Relaxed surfaces of YGeTe3 (C2/m)

Miller indices refer to the conventional cell with roughly a = 20.8 Å, b = 4.1 Å, c = 7.5 Å, beta = 97.3°. A slab's termination, or an adsorbate's site, needn't be the most stable one. Unless it was free, the lattice is the bulk crystal's, which may come from another functional.

A (100) slab (4 Ge, 12 Te and 4 Y atoms), relaxed in r2SCAN+rVV10:
20
Lattice="4.0769 0 0 0 7.533 0 0 0 32.9428" pbc="T T F"
Te 0 1.186 7.633
Te 2.038 4.997 7.713
Ge 0 6.372 8.934
Y 2.038 2.435 9.513
Te 2.038 7.386 11.172
Te 0 3.707 11.42
Y 0 1.14 13.066
Ge 2.038 4.755 13.655
Te 0 6.111 14.887
Te 2.038 2.393 14.961
Te 2.038 7.338 17.982
Te 0 3.62 18.056
Ge 2.038 4.976 19.288
Y 0 1.058 19.877
Te 0 6.024 21.522
Te 2.038 2.345 21.771
Y 2.038 7.296 23.43
Ge 0 3.359 24.009
Te 2.038 4.734 25.23
Te 0 1.012 25.31
